Relaxed surfaces of ScGeNi2 (Fm-3m)

Miller indices refer to the conventional cell with roughly a = 6.0 Å. A slab's termination, or an adsorbate's site, needn't be the most stable one. Unless it was free, the lattice is the bulk crystal's, which may come from another functional.

A (110) slab (4 Ge, 8 Ni and 4 Sc atoms), relaxed in RPBE with the first 8 atoms held:
16
Lattice="4.3041 0 0 0 6.0869 0 0 0 21.3562" pbc="T T F"
Ge 2.152 0 9.602
Ni 0 1.522 9.602
Sc 2.152 3.043 9.602
Ni 0 4.565 9.602
Sc 0 0 11.754
Ni 2.152 1.522 11.754
Ge 0 3.043 11.754
Ni 2.152 4.565 11.754
Sc 0 0 7.342
Ge 0 3.043 7.493
Ni 2.152 1.612 7.569
Ni 2.152 4.475 7.569
Ni 0 1.432 13.787
Ni 0 4.655 13.787
Ge 2.152 0 13.863
Sc 2.152 3.043 14.015

A (110) slab (4 Ge, 8 Ni and 4 Sc atoms), relaxed in RPBE with the first 8 atoms held:
16
Lattice="4.3041 0 0 0 6.0869 0 0 0 21.3562" pbc="T T F"
Sc 0 0 6.092
Ge 0 3.043 6.243
Ni 2.152 1.612 6.319
Ni 2.152 4.475 6.319
Ge 2.152 0 8.352
Ni 0 1.522 8.352
Sc 2.152 3.043 8.352
Ni 0 4.565 8.352
Sc 0 0 10.45
Ge 0 3.043 10.618
Ni 2.152 1.683 10.693
Ni 2.152 4.404 10.693
Ge 2.152 0 12.624
Ni 0 1.366 12.558
Ni 0 4.721 12.558
Sc 2.152 3.043 12.915

A (110) slab with O added as an adsorbate (8 Ge, 16 Ni, 1 O and 8 Sc atoms), relaxed in RPBE with the first 16 atoms held:
33
Lattice="4.3041 6.0869 0 -4.3041 6.0869 0 0 0 21.3562" pbc="T T F"
Sc 0 0 6.092
Sc 0 6.087 6.092
Ge 0 3.043 6.243
Ge 0 9.13 6.243
Ni -2.152 4.475 6.319
Ni 2.152 4.475 6.319
Ni -2.152 7.699 6.319
Ni 2.152 7.699 6.319
Ni 0 1.522 8.352
Sc -2.152 3.043 8.352
Sc 2.152 3.043 8.352
Ni 0 4.565 8.352
Ge -2.152 6.087 8.352
Ge 2.152 6.087 8.352
Ni 0 7.609 8.352
Ni 0 10.652 8.352
Sc 0.005 0.116 10.433
Ge -0.005 3.114 10.433
Ni -2.157 4.568 10.538
Ni 2.146 4.593 10.533
Ge -0.005 9.255 10.523
Sc -0.014 6.19 10.689
Ni 2.164 8.024 10.921
Ni -2.177 8.058 10.953
Ni -0.008 1.443 12.447
Ni -0.007 10.859 12.516
Ni -0.007 8.002 12.597
Ge -2.238 6.305 12.651
Ge 2.221 6.308 12.654
Sc -1.819 3.494 13.029
Sc 1.802 3.504 13.043
Ni -0.009 5.645 13.269
O -0.011 3.73 13.85

A (110) slab (8 Ge, 16 Ni and 8 Sc atoms), relaxed in RPBE with the first 16 atoms held:
32
Lattice="4.3041 6.0869 0 -4.3041 6.0869 0 0 0 21.3562" pbc="T T F"
Sc 0 0 6.092
Sc 0 6.087 6.092
Ge 0 3.043 6.243
Ge 0 9.13 6.243
Ni -2.152 4.475 6.319
Ni 2.152 4.475 6.319
Ni -2.152 7.699 6.319
Ni 2.152 7.699 6.319
Ni 0 1.522 8.352
Sc -2.152 3.043 8.352
Sc 2.152 3.043 8.352
Ni 0 4.565 8.352
Ge -2.152 6.087 8.352
Ge 2.152 6.087 8.352
Ni 0 7.609 8.352
Ni 0 10.652 8.352
Sc -4.297 6.09 10.449
Sc 0.001 6.09 10.45
Ge 0.004 3.048 10.614
Ge 0.004 9.134 10.614
Ni -2.148 4.411 10.681
Ni 2.157 4.421 10.675
Ni -2.148 7.776 10.691
Ni 2.157 7.766 10.684
Ni 0.008 1.37 12.557
Ni 0.008 4.722 12.557
Ge -2.145 6.091 12.623
Ge 2.16 6.091 12.624
Ni 0.008 7.455 12.558
Ni 0.008 10.81 12.557
Sc -2.144 3.048 12.906
Sc -2.145 9.139 12.906
